Relaxed point defects in Al4CO4 (Cc)

Each is one defect in a periodic cell, named by the atoms that it adds and removes. Nearby atoms may have rearranged, and its site needn't be the most stable one. Unless it was free, the lattice is the bulk crystal's, which may come from another functional.

One C vacancy (Al32C7O32, charge -4), loosely relaxed in r2SCAN:
71
Lattice="2.9181 5.4306 -7.5447 2.9181 -5.4306 -7.5447 -10.395 0 0.0073" pbc="T T T"
Al 1.125 -0.808 -13.552
O -2.04 -0.795 -12.952
O 0.458 0.795 -13.033
Al -1.359 0.893 -12.789
O -4.489 0.452 -12.414
Al -3.646 -1.027 -12.123
O 1.133 -1.865 -12.011
Al 1.55 1.796 -12.016
O 3.682 -1.417 -11.039
O -1.498 1.208 -11.033
Al 1.979 -0.968 -10.625
C -3.662 -1.971 -10.421
C 1.491 0.833 -10.36
Al -3.07 2.199 -10.368
Al -5.327 3.524 -9.857
Al -5.465 -1.85 -9.792
Al -0.344 0.844 -9.765
O -6.167 -3.443 -9.277
O -0.948 -0.797 -9.258
O -6.261 1.948 -9.264
O -3.391 0.714 -9.172
O 1.708 -1.907 -9.131
Al -2.751 -0.935 -9.099
O 1.628 3.486 -9.116
Al 2.464 -3.571 -9.002
Al 2.41 1.835 -9.028
Al -4.962 1.064 -8.373
O -5.462 -0.787 -8.306
Al -5.07 -4.492 -8.237
O -0.297 -3.508 -8.22
Al 0.15 -1.751 -8.207
O -0.305 1.869 -8.218
Al 0.048 3.683 -8.239
O -5.605 4.641 -8.236
O 2.219 -3.927 -7.271
O -2.953 -1.355 -7.3
O 2.213 1.33 -7.29
O -2.956 4.187 -7.238
Al -4.66 3.708 -6.957
Al -4.708 -1.71 -6.862
Al 0.567 -4.427 -6.812
Al 0.512 0.986 -6.824
C -5.172 -3.527 -6.583
C -5.112 1.889 -6.632
C 0.056 4.625 -6.557
C 0.022 -0.809 -6.548
Al -1.819 -0.859 -6.003
Al -6.928 1.747 -6.047
Al -6.977 -3.554 -5.8
O -7.67 -1.867 -5.57
O -2.444 0.768 -5.495
O -7.654 3.3 -5.543
O 0.189 -3.445 -5.367
O -4.909 -0.756 -5.399
O 0.219 1.97 -5.365
Al -4.252 0.894 -5.269
Al 1.025 3.63 -5.263
Al 0.998 -1.792 -5.216
O -1.839 -1.862 -4.459
O -6.934 0.792 -4.542
Al -1.346 1.784 -4.479
Al -6.462 -1.154 -4.246
O 0.687 -1.451 -3.474
O -4.385 1.375 -3.508
Al -6.171 1.59 -3.089
Al -0.97 -0.977 -3.042
C -1.393 0.864 -2.802
Al -3.237 0.913 -2.211
Al -5.725 -1.043 -1.701
O -3.854 -0.647 -1.673
O -6.388 0.797 -1.504

One C vacancy (Al32C7O32, charge +2), relaxed in r2SCAN:
71
Lattice="2.9181 5.4306 -7.5447 2.9181 -5.4306 -7.5447 -10.395 0 0.0073" pbc="T T T"
Al 1.16 -0.872 -13.539
O 0.471 0.743 -13.065
O -2.048 -0.751 -12.889
Al -1.292 0.908 -12.805
O 1.142 -1.901 -12.035
Al -3.622 -0.956 -12.009
O -4.069 0.851 -11.996
Al 1.587 1.752 -12.045
O 3.681 -1.387 -11.054
O -1.538 1.416 -11.036
Al 1.959 -0.995 -10.636
Al -3.25 1.685 -10.626
C 1.494 0.817 -10.386
C -3.696 -1.875 -10.332
Al -5.54 -1.851 -9.775
Al -0.32 0.881 -9.778
Al -5.658 3.555 -9.709
O -6.187 -3.478 -9.286
O -0.995 -0.724 -9.285
O -6.165 1.927 -9.294
O 1.693 -1.948 -9.153
O -3.51 0.836 -9.116
O 1.74 3.476 -9.148
Al 2.425 -3.602 -9.044
Al -2.755 -0.874 -9.015
Al 2.412 1.785 -9.048
Al -5.086 -4.471 -8.281
O -0.345 -3.542 -8.271
Al 0.121 -1.757 -8.281
O -0.312 1.899 -8.258
Al 0.152 3.661 -8.271
O -5.429 4.561 -8.276
O -5.518 -0.832 -8.232
Al -5.092 0.93 -8.217
O 2.217 -3.996 -7.27
O -2.971 -1.292 -7.261
O 2.234 1.393 -7.285
O -2.972 4.07 -7.268
Al 0.498 -4.428 -6.866
Al -4.667 -1.743 -6.857
Al 0.512 0.992 -6.856
Al -4.677 3.681 -6.788
C -5.145 -3.553 -6.605
C 0.078 -0.83 -6.603
C -5.162 1.877 -6.563
C 0.049 4.616 -6.623
Al -6.971 -3.603 -6.016
Al -1.75 -0.859 -6.009
Al -7.001 1.884 -6.013
O -2.42 0.754 -5.513
O -7.639 3.491 -5.501
O 0.251 -3.493 -5.362
O 0.26 1.951 -5.371
O -7.614 -2.02 -5.338
Al 0.962 -1.837 -5.267
O -4.942 -0.792 -5.331
Al -4.179 0.901 -5.257
Al 0.969 3.625 -5.273
Al -6.536 -0.858 -4.603
O -1.75 -1.893 -4.489
O -7.011 0.835 -4.463
Al -1.311 1.758 -4.488
O 0.81 -1.368 -3.499
O -4.441 1.303 -3.503
Al -0.956 -0.989 -3.09
Al -6.133 1.762 -3.095
C -1.411 0.814 -2.82
Al -3.235 0.86 -2.245
O -3.938 -0.807 -1.789
O -6.468 0.67 -1.702
Al -5.65 -0.864 -1.401

One C vacancy (Al32C7O32, charge -2), loosely relaxed in r2SCAN:
71
Lattice="2.9181 5.4306 -7.5447 2.9181 -5.4306 -7.5447 -10.395 0 0.0073" pbc="T T T"
Al 1.125 -0.797 -13.496
O 0.438 0.809 -13.009
O -2.039 -0.785 -12.905
Al -1.375 0.914 -12.769
O -4.218 0.687 -12.21
O 1.129 -1.867 -11.992
Al -3.629 -0.961 -12.041
Al 1.555 1.803 -12.011
O 3.68 -1.393 -11.021
O -1.588 1.382 -11.028
Al 1.966 -0.955 -10.608
C -3.659 -1.979 -10.373
C 1.446 0.842 -10.36
Al -3.15 2.325 -10.291
Al -5.485 -1.875 -9.788
Al -0.391 0.922 -9.785
Al -5.49 3.395 -9.772
O -6.174 -3.486 -9.308
O -0.977 -0.722 -9.278
O -3.481 0.78 -9.214
O -6.322 1.857 -9.241
O 1.703 -1.917 -9.128
Al -2.766 -0.865 -9.1
O 1.674 3.501 -9.111
Al 2.447 -3.584 -9.042
Al 2.345 1.808 -8.998
Al -2.669 4.309 -9.025
Al -5.079 -4.559 -8.311
O -5.47 -0.826 -8.297
Al -5.035 0.996 -8.324
O -5.6 4.568 -8.265
O -0.32 -3.489 -8.248
Al 0.126 -1.717 -8.244
O -0.293 1.908 -8.214
Al 0.12 3.704 -8.206
O 2.205 -4.015 -7.311
O -2.924 -1.321 -7.321
O 2.199 1.366 -7.243
O -2.98 4.213 -7.181
Al -4.647 -1.75 -6.924
Al -4.686 3.709 -6.888
Al 0.51 -4.412 -6.84
Al 0.495 0.995 -6.817
C -5.135 -3.564 -6.657
C 0.049 -0.813 -6.562
C -5.142 1.89 -6.612
C 0.05 4.638 -6.529
Al -6.975 -3.616 -6.003
Al -1.785 -0.852 -6.008
Al -6.954 1.778 -6.001
O -7.632 -1.952 -5.601
O -4.862 -0.766 -5.473
O -2.421 0.781 -5.526
O -7.644 3.369 -5.473
O 0.205 -3.45 -5.366
Al -4.208 0.898 -5.301
O 0.229 1.97 -5.349
Al 1.016 -1.811 -5.241
Al 0.999 3.623 -5.237
O -1.804 -1.852 -4.462
Al -6.383 -1.144 -4.493
O -6.92 0.7 -4.51
Al -1.341 1.789 -4.483
O 0.752 -1.427 -3.477
O -4.395 1.316 -3.526
Al -0.943 -0.974 -3.054
Al -6.142 1.614 -3.114
C -1.396 0.852 -2.825
Al -3.22 0.913 -2.229
O -6.476 0.527 -1.733
O -3.822 -0.64 -1.635

One C vacancy (Al32C7O32, charge -3, atomic moments summing to 0.4 μB), loosely relaxed in r2SCAN:
71
Lattice="2.9181 5.4306 -7.5447 2.9181 -5.4306 -7.5447 -10.395 0 0.0073" pbc="T T T"
Al 1.126 -0.802 -13.528
O 0.448 0.801 -13.023
O -2.037 -0.791 -12.933
Al -1.365 0.901 -12.778
O -4.385 0.542 -12.345
Al -3.64 -1.002 -12.091
O 1.128 -1.867 -12.007
Al 1.554 1.798 -12.015
O 3.68 -1.406 -11.034
O -1.539 1.287 -11.028
Al 1.971 -0.962 -10.622
C -3.661 -1.962 -10.396
C 1.475 0.838 -10.361
Al -3.084 2.271 -10.291
Al -5.476 -1.855 -9.79
Al -0.36 0.877 -9.776
Al -5.394 3.468 -9.826
O -6.168 -3.458 -9.292
O -0.962 -0.762 -9.267
O -6.282 1.916 -9.257
O -3.43 0.747 -9.182
O 1.704 -1.912 -9.135
Al -2.757 -0.898 -9.094
O 1.65 3.494 -9.114
Al 2.457 -3.575 -9.033
Al 2.387 1.824 -9.015
Al -5.073 -4.518 -8.271
O -5.467 -0.799 -8.3
Al -4.997 1.037 -8.346
O -5.595 4.612 -8.258
O -0.312 -3.497 -8.236
Al 0.139 -1.736 -8.227
O -0.297 1.884 -8.218
Al 0.081 3.69 -8.226
O 2.208 -3.968 -7.304
O -2.945 -1.338 -7.304
O 2.211 1.34 -7.269
O -2.966 4.208 -7.219
Al -4.687 -1.721 -6.883
Al -4.672 3.707 -6.929
Al 0.536 -4.421 -6.831
Al 0.507 0.987 -6.823
C -5.155 -3.54 -6.615
C 0.037 -0.814 -6.555
C -5.127 1.89 -6.617
C 0.054 4.629 -6.546
Al -1.801 -0.858 -6.004
Al -6.941 1.753 -6.02
Al -6.986 -3.595 -5.929
O -7.649 -1.924 -5.569
O -2.438 0.77 -5.511
O -7.652 3.32 -5.506
O 0.197 -3.451 -5.371
O -4.902 -0.763 -5.419
O 0.222 1.967 -5.361
Al -4.235 0.892 -5.28
Al 1.011 3.622 -5.253
Al 1.007 -1.806 -5.228
O -1.824 -1.86 -4.46
O -6.923 0.752 -4.511
Al -1.346 1.784 -4.486
Al -6.434 -1.155 -4.337
O 0.716 -1.444 -3.478
O -4.391 1.349 -3.513
Al -6.152 1.623 -3.099
Al -0.957 -0.978 -3.049
C -1.394 0.857 -2.818
Al -3.227 0.914 -2.22
O -3.841 -0.64 -1.651
Al -5.658 -1.074 -1.581
O -6.423 0.682 -1.609

One C vacancy (Al32C7O32, charge +1, atomic moments summing to 0.4 μB), loosely relaxed in r2SCAN:
71
Lattice="2.9181 5.4306 -7.5447 2.9181 -5.4306 -7.5447 -10.395 0 0.0073" pbc="T T T"
Al 1.135 -0.854 -13.592
O 0.451 0.754 -13.065
O -2.031 -0.763 -12.924
Al -1.322 0.912 -12.785
O 1.125 -1.891 -12.066
Al -3.608 -0.962 -12.038
O -4.088 0.816 -12.023
Al 1.577 1.759 -12.042
O 3.666 -1.38 -11.052
O -1.627 1.412 -11.011
Al 1.934 -0.982 -10.656
Al -3.386 1.687 -10.579
C -3.695 -1.868 -10.358
C 1.44 0.822 -10.386
Al -5.535 -1.854 -9.785
Al -0.377 0.895 -9.775
Al -5.562 3.4 -9.748
O -6.187 -3.474 -9.288
O -1 -0.726 -9.263
O -6.253 1.842 -9.251
O 1.687 -1.935 -9.167
O -3.52 0.768 -9.078
O 1.708 3.474 -9.136
Al 2.43 -3.585 -9.042
Al -2.762 -0.903 -9.012
Al 2.36 1.778 -9.032
Al -5.083 -4.491 -8.293
O -0.328 -3.529 -8.268
Al 0.129 -1.746 -8.267
Al 0.129 3.676 -8.263
O -5.412 4.535 -8.345
O -5.52 -0.866 -8.227
Al -5.114 0.901 -8.207
O -0.328 1.902 -8.241
O -2.953 4.094 -7.366
O 2.214 -3.943 -7.256
O -2.948 -1.341 -7.257
O 2.214 1.391 -7.267
Al 0.502 -4.409 -6.856
Al -4.66 -1.758 -6.853
Al -4.65 3.692 -6.856
Al 0.504 0.992 -6.839
C -5.153 -3.565 -6.61
C 0.098 -0.838 -6.577
C -5.15 1.895 -6.58
C 0.05 4.635 -6.613
Al -6.963 -3.575 -5.992
Al -1.743 -0.871 -5.998
Al -6.99 1.877 -6.015
O -2.405 0.756 -5.525
O -7.644 3.489 -5.516
O -4.898 -0.768 -5.372
O 0.255 1.965 -5.366
O 0.253 -3.483 -5.347
O -7.55 -1.996 -5.254
Al -4.17 0.916 -5.275
Al 0.97 3.637 -5.273
Al 1.013 -1.831 -5.229
O -1.75 -1.886 -4.472
Al -6.417 -0.85 -4.45
O -6.981 0.857 -4.479
Al -1.314 1.768 -4.49
O 0.82 -1.421 -3.462
O -4.415 1.333 -3.513
Al -0.925 -0.993 -3.067
Al -6.125 1.768 -3.102
C -1.392 0.82 -2.821
Al -3.221 0.868 -2.245
O -3.903 -0.775 -1.782
O -6.441 0.759 -1.655
Al -5.67 -0.852 -1.577

One C vacancy (Al32C7O32, charge -1, atomic moments summing to 0.4 μB), loosely relaxed in r2SCAN:
71
Lattice="2.9181 5.4306 -7.5447 2.9181 -5.4306 -7.5447 -10.395 0 0.0073" pbc="T T T"
Al 1.12 -0.828 -13.545
O 0.463 0.785 -13.033
O -2.051 -0.743 -12.894
Al -1.329 0.931 -12.782
O 1.133 -1.879 -12.017
Al -3.612 -0.904 -11.987
O -4.036 0.895 -11.989
Al 1.577 1.777 -12.014
O 3.679 -1.383 -11.035
O -1.528 1.387 -11.031
Al 1.956 -0.977 -10.617
Al -3.225 2.086 -10.528
C -3.673 -1.962 -10.358
C 1.467 0.824 -10.359
Al -5.508 -1.866 -9.781
Al -0.361 0.892 -9.777
Al -5.527 3.452 -9.683
O -6.197 -3.474 -9.296
O -0.975 -0.743 -9.284
O -3.487 0.78 -9.211
O -6.292 1.873 -9.244
O 1.694 -1.943 -9.134
Al -2.757 -0.873 -9.082
O 1.665 3.48 -9.127
Al -2.805 4.256 -9.112
Al 2.427 -3.608 -9.023
Al 2.361 1.8 -9.004
Al -5.096 -4.534 -8.309
O -5.477 -0.816 -8.286
Al -5.037 0.99 -8.295
O -0.324 -3.533 -8.245
Al 0.12 -1.749 -8.249
O -0.321 1.891 -8.222
Al 0.096 3.679 -8.241
O -5.643 4.602 -8.217
O 2.229 -4.017 -7.258
O -2.912 -1.317 -7.316
O 2.196 1.412 -7.238
O -2.995 4.168 -7.246
Al -4.628 -1.735 -6.927
Al -4.704 3.733 -6.86
Al 0.513 -4.424 -6.834
Al 0.496 0.993 -6.818
C -5.117 -3.545 -6.652
C 0.065 -0.825 -6.569
C -5.144 1.917 -6.604
C 0.045 4.623 -6.571
Al -6.94 -3.566 -5.988
Al -1.769 -0.854 -6.005
Al -6.962 1.848 -6.001
O -7.619 -1.946 -5.518
O -4.842 -0.734 -5.487
O -2.41 0.779 -5.524
O -7.631 3.474 -5.469
O 0.24 -3.471 -5.347
Al -4.19 0.929 -5.3
O 0.242 1.961 -5.337
Al 0.986 3.623 -5.252
Al 1.012 -1.811 -5.228
O -1.773 -1.873 -4.471
Al -6.349 -1.059 -4.526
O -6.932 0.746 -4.53
Al -1.335 1.775 -4.467
O 0.785 -1.421 -3.455
O -4.413 1.308 -3.519
Al -0.936 -0.992 -3.057
Al -6.155 1.633 -3.121
C -1.42 0.82 -2.806
Al -3.259 0.844 -2.222
O -6.529 0.505 -1.774
O -3.927 -0.753 -1.709

One Al vacancy (Al31C8O32, charge -3), relaxed in r2SCAN:
71
Lattice="2.9181 5.4306 -7.5447 2.9181 -5.4306 -7.5447 -10.395 0 0.0073" pbc="T T T"
Al 1.126 -0.825 -13.52
O 0.462 0.781 -13.024
O -2.015 -0.787 -12.946
Al -1.327 0.894 -12.827
Al -3.595 -0.978 -12.079
O 1.151 -1.842 -11.98
O -4.025 0.788 -12.037
Al 1.562 1.796 -12.011
O -1.502 1.273 -11.057
O 3.691 -1.372 -11.028
Al 1.973 -0.969 -10.576
Al -3.224 1.691 -10.612
C -3.682 -1.937 -10.431
C 1.499 0.839 -10.35
C -3.719 3.368 -10.145
Al -5.478 -1.851 -9.776
Al -0.329 0.859 -9.775
Al -5.504 3.549 -9.786
O -6.197 -3.448 -9.28
O -0.928 -0.788 -9.331
O -6.239 1.928 -9.265
O -3.44 0.642 -9.152
O 1.696 -1.931 -9.087
Al -2.71 -0.999 -9.12
O 1.662 3.505 -9.119
Al 2.425 -3.61 -9.012
Al 2.405 1.837 -9.013
Al -5.089 -4.482 -8.269
Al -5.007 0.988 -8.299
O -0.347 1.9 -8.25
O -0.301 -3.531 -8.24
Al 0.097 -1.736 -8.18
O -5.464 -0.827 -8.25
Al 0.09 3.682 -8.24
O -5.599 4.632 -8.246
O -2.843 -1.548 -7.446
O 2.243 -4.145 -7.299
O 2.165 1.414 -7.275
O -2.968 4.185 -7.239
Al -4.587 -1.744 -6.865
Al -4.684 3.696 -6.925
Al 0.522 -4.431 -6.832
Al 0.46 0.987 -6.81
C -5.151 -3.536 -6.609
C -5.152 1.888 -6.614
C 0.028 4.622 -6.571
C -0.102 -0.791 -6.522
Al -6.985 -3.525 -5.985
Al -2.06 -0.832 -5.953
Al -6.991 1.84 -6.01
O -7.789 -2.07 -5.627
O -2.374 0.97 -5.588
O -7.641 3.543 -5.6
O -4.116 -0.798 -5.483
O 0.181 -3.474 -5.372
Al 0.976 -1.775 -5.253
Al -4.18 0.93 -5.274
O 0.263 2 -5.346
Al 1.006 3.646 -5.262
O -7.081 1.003 -4.517
Al -1.304 1.812 -4.478
O -1.817 -1.886 -4.413
O 0.724 -1.415 -3.467
O -4.429 1.338 -3.507
Al -6.215 1.638 -3.168
Al -0.963 -0.978 -3.072
C -1.421 0.848 -2.826
Al -3.259 0.885 -2.237
O -3.906 -0.72 -1.711
O -6.437 0.759 -1.608
Al -5.708 -0.924 -1.523

One Al vacancy (Al31C8O32, charge -2, atomic moments summing to 0.5 μB), loosely relaxed in r2SCAN:
71
Lattice="2.9181 5.4306 -7.5447 2.9181 -5.4306 -7.5447 -10.395 0 0.0073" pbc="T T T"
Al 1.132 -0.841 -13.534
O 0.465 0.767 -13.042
O -2.013 -0.788 -12.927
Al -1.315 0.891 -12.831
Al -3.604 -0.988 -12.079
O -4.037 0.777 -12.051
O 1.149 -1.847 -11.997
Al 1.569 1.79 -12.026
O -1.509 1.288 -11.063
O 3.689 -1.378 -11.034
Al -3.234 1.639 -10.661
Al 1.97 -0.971 -10.592
C -3.686 -1.906 -10.415
C 1.506 0.841 -10.363
C -3.713 3.361 -10.133
Al -5.49 -1.858 -9.778
Al -0.318 0.871 -9.783
Al -5.567 3.56 -9.772
O -6.197 -3.457 -9.283
O -0.944 -0.758 -9.326
O -6.213 1.931 -9.263
O 1.688 -1.926 -9.1
Al -2.722 -0.953 -9.108
O -3.486 0.708 -9.147
O 1.684 3.505 -9.122
Al 2.42 -3.599 -9.027
Al 2.409 1.83 -9.019
Al -5.092 -4.481 -8.273
O -0.313 -3.528 -8.252
Al -5.06 0.933 -8.258
O -0.34 1.908 -8.261
Al 0.088 -1.733 -8.195
O -5.484 -0.848 -8.235
Al 0.111 3.685 -8.248
O -5.561 4.607 -8.246
O -2.856 -1.514 -7.442
O 2.233 -4.097 -7.3
O 2.178 1.402 -7.282
O -2.976 4.146 -7.265
Al -4.695 3.689 -6.877
Al 0.512 -4.421 -6.842
Al -4.586 -1.756 -6.85
Al 0.466 0.984 -6.82
C -5.154 -3.549 -6.609
C -5.156 1.88 -6.607
C 0.032 4.627 -6.586
C -0.08 -0.799 -6.528
Al -6.991 -3.531 -5.997
Al -2.042 -0.835 -5.953
Al -7 1.827 -5.997
O -2.374 0.958 -5.595
O -7.641 3.531 -5.599
O -7.739 -2.093 -5.467
O -4.141 -0.814 -5.457
O 0.191 -3.472 -5.376
O 0.268 1.998 -5.358
Al 0.989 -1.782 -5.253
Al -4.176 0.918 -5.267
Al 1.001 3.647 -5.27
O -7.06 0.993 -4.494
Al -1.3 1.808 -4.49
O -1.813 -1.891 -4.421
O 0.728 -1.398 -3.468
O -4.428 1.348 -3.505
Al -6.199 1.68 -3.165
Al -0.971 -0.977 -3.082
C -1.417 0.848 -2.835
Al -3.247 0.898 -2.247
O -3.898 -0.721 -1.728
O -6.445 0.755 -1.63
Al -5.671 -0.866 -1.493

One interstitial O atom (Al32C8O33, charge -2), loosely relaxed in r2SCAN:
73
Lattice="2.9181 5.4306 -7.5447 2.9181 -5.4306 -7.5447 -10.395 0 0.0073" pbc="T T T"
Al 1.037 -0.832 -13.543
O -5.275 0.141 -12.986
O 0.313 0.732 -12.986
O -2.147 -0.805 -12.935
Al -1.536 0.911 -12.676
Al -3.832 -0.82 -12.138
Al 1.474 1.757 -12.059
O 1.066 -1.89 -12.035
O -3.446 0.991 -11.849
O 3.652 -1.419 -11.067
O -1.286 1.544 -10.914
Al 1.956 -0.988 -10.679
C -3.732 -1.837 -10.427
C 1.568 0.825 -10.388
Al -2.988 1.863 -10.418
Al -5.538 -1.855 -9.808
Al -5.516 3.579 -9.78
Al -0.216 0.839 -9.726
O -6.205 -3.47 -9.331
O -0.977 -0.748 -9.281
O -6.154 1.959 -9.28
O 1.66 -1.91 -9.199
Al 2.401 -3.558 -9.099
Al -2.762 -0.909 -9.066
O -3.412 0.795 -9.05
O 1.678 3.475 -9.134
Al 2.46 1.809 -9.049
Al -5.128 -4.461 -8.26
O -0.382 -3.517 -8.301
O -5.522 -0.817 -8.277
Al -5.036 0.946 -8.266
Al 0.075 3.663 -8.269
O -5.581 4.61 -8.269
Al 0.115 -1.81 -8.247
O -0.289 1.872 -8.228
O 2.174 -3.829 -7.383
O -2.99 -1.351 -7.287
O 2.252 1.299 -7.315
O -3.053 4.146 -7.277
Al -4.725 -1.77 -6.872
Al -4.76 3.703 -6.852
Al 0.529 1.001 -6.816
Al 0.773 -4.621 -6.599
C -5.234 -3.555 -6.61
C 0.046 -0.817 -6.587
C -5.138 1.857 -6.603
C -0.09 4.564 -6.628
Al -1.793 -0.867 -6.024
Al -6.96 1.729 -6.019
Al -7.086 -3.773 -5.914
O -2.453 0.75 -5.533
O -7.633 3.234 -5.49
O 0.124 -3.47 -5.382
O -7.689 -2.081 -5.387
O -4.967 -0.803 -5.375
O 0.242 1.994 -5.38
Al 0.935 -1.861 -5.259
Al -4.229 0.87 -5.259
Al 1.076 3.781 -5.323
O -1.828 -1.875 -4.484
Al -6.53 -1.038 -4.468
O -6.972 0.734 -4.482
Al -1.325 1.782 -4.528
O 0.735 -1.418 -3.488
O -4.462 1.313 -3.509
Al -0.982 -0.99 -3.085
Al -6.188 1.76 -3.12
C -1.429 0.83 -2.861
C -6.593 -1.836 -2.74
Al -3.252 0.896 -2.215
O -3.921 -0.744 -1.764
O -6.456 0.835 -1.598
Al -5.694 -0.799 -1.453

One interstitial O atom (Al32C8O33, charge -1, atomic moments summing to 0.6 μB), loosely relaxed in r2SCAN:
73
Lattice="2.9181 5.4306 -7.5447 2.9181 -5.4306 -7.5447 -10.395 0 0.0073" pbc="T T T"
Al 0.953 -0.831 -13.507
O -5.371 0.088 -12.956
O 0.319 0.758 -12.999
O -2.137 -0.8 -12.937
Al 4.062 -1.628 -12.821
Al -1.539 0.918 -12.689
Al -3.814 -0.839 -12.132
O 1.086 -1.868 -12.03
Al 1.47 1.775 -12.048
O -3.504 0.978 -11.881
O 3.641 -1.417 -11.062
O -1.322 1.498 -10.922
Al 1.952 -0.984 -10.64
C -3.734 -1.848 -10.429
C 1.555 0.826 -10.386
Al -3.021 1.839 -10.443
Al -5.536 -1.853 -9.797
Al -5.51 3.579 -9.778
Al -0.235 0.811 -9.742
O -6.198 -3.468 -9.332
O -0.973 -0.778 -9.278
O -6.145 1.954 -9.288
O 1.669 -1.917 -9.167
Al 2.416 -3.564 -9.092
Al -2.762 -0.918 -9.063
O -3.418 0.782 -9.067
Al 2.476 1.798 -9.058
O 1.692 3.473 -9.14
Al -5.123 -4.46 -8.261
O -0.343 -3.542 -8.254
O -5.524 -0.822 -8.271
Al -5.033 0.939 -8.268
Al 0.089 3.595 -8.332
O -5.573 4.611 -8.269
Al 0.117 -1.809 -8.224
O -0.301 1.849 -8.244
O 2.211 -3.894 -7.381
O -2.985 -1.35 -7.283
O 2.252 1.307 -7.321
O -3.06 4.134 -7.276
Al -4.72 -1.764 -6.868
Al -4.774 3.695 -6.855
Al 0.535 1.005 -6.831
C -0.162 4.608 -6.711
Al 0.783 -4.571 -6.582
C -5.234 -3.55 -6.613
C 0.045 -0.802 -6.568
C -5.13 1.849 -6.606
Al -1.798 -0.857 -6.017
Al -6.947 1.713 -6.028
Al -7.077 -3.757 -5.92
O -2.444 0.768 -5.534
O 0.23 2.111 -5.456
O -7.606 3.235 -5.52
O 0.128 -3.46 -5.365
O -7.69 -2.077 -5.404
O -4.958 -0.807 -5.367
Al -4.222 0.869 -5.257
Al 0.94 -1.843 -5.245
O -1.83 -1.863 -4.473
Al -6.528 -1.036 -4.473
O -6.975 0.735 -4.485
Al -1.321 1.8 -4.538
O 0.745 -1.404 -3.483
O -4.455 1.308 -3.499
Al -0.967 -0.975 -3.087
Al -6.186 1.749 -3.117
C -1.418 0.846 -2.868
C -6.585 -1.845 -2.75
Al -3.24 0.913 -2.21
O -3.912 -0.72 -1.689
O -6.451 0.828 -1.593
Al -5.707 -0.808 -1.453

One interstitial C atom (Al32C9O32, charge +4), loosely relaxed in r2SCAN:
73
Lattice="2.9181 5.4306 -7.5447 2.9181 -5.4306 -7.5447 -10.395 0 0.0073" pbc="T T T"
Al 1.237 -0.87 -13.573
O 0.523 0.758 -13.072
O -1.97 -0.852 -12.858
Al -1.156 0.71 -12.628
O -4.05 0.799 -12.573
Al -3.544 -1.207 -12.088
O 1.178 -1.909 -12.045
Al 1.635 1.745 -12.011
O 3.698 -1.47 -11.041
O -1.519 1.288 -10.978
Al 2.002 -0.981 -10.693
C 1.511 0.796 -10.373
C -3.706 -1.909 -10.348
Al -3.02 1.885 -10.263
Al -5.523 -1.911 -9.78
Al -0.265 0.829 -9.727
Al -5.532 3.522 -9.686
O -1.037 -0.759 -9.294
O -6.15 -3.503 -9.177
O -6.177 1.896 -9.243
Al 2.456 -3.642 -9.072
O 1.756 -1.83 -9.072
O -3.54 0.714 -9.075
O 1.74 3.427 -9.086
Al -2.792 -0.93 -9.026
Al 2.448 1.76 -9.037
Al -0.073 -1.891 -8.365
Al -5.087 -4.61 -8.304
O -0.407 -3.611 -8.27
Al -5.118 0.903 -8.2
O -0.285 1.848 -8.215
Al 0.17 3.652 -8.223
O -5.507 4.535 -8.151
O -5.665 -0.944 -8.147
O 2.125 -3.492 -7.323
Al 2.172 -1.525 -7.265
O -2.974 -1.435 -7.261
O 2.309 1.045 -7.287
O -2.921 4.082 -7.24
Al 0.599 -4.37 -6.819
Al -4.683 -1.719 -6.782
Al 0.512 0.938 -6.845
Al -4.6 3.593 -6.811
C 0.202 -0.97 -6.678
C 0.157 4.645 -6.585
C -5.199 -3.646 -6.464
C -5.114 1.801 -6.534
Al -1.71 -0.939 -6.021
Al -6.95 1.714 -5.975
C -6.242 -4.065 -5.814
O -7.684 -1.576 -5.581
O -7.618 3.337 -5.554
O -2.358 0.674 -5.537
O 0.278 1.891 -5.383
O 0.303 -3.52 -5.274
O -4.907 -0.857 -5.282
Al 1.012 3.565 -5.274
Al -4.144 0.825 -5.216
Al 0.96 -1.875 -5.081
O -1.671 -1.897 -4.483
Al -1.305 1.734 -4.501
Al -6.506 -0.927 -4.419
O -6.937 0.823 -4.393
O -4.407 1.273 -3.471
O 0.784 -1.383 -3.393
Al -0.943 -1.007 -3.012
Al -6.106 1.701 -3.031
C -6.629 -1.858 -2.757
C -1.405 0.818 -2.812
Al -3.23 0.785 -2.22
O -3.872 -0.831 -1.73
O -6.398 0.783 -1.502
Al -5.634 -0.879 -1.432
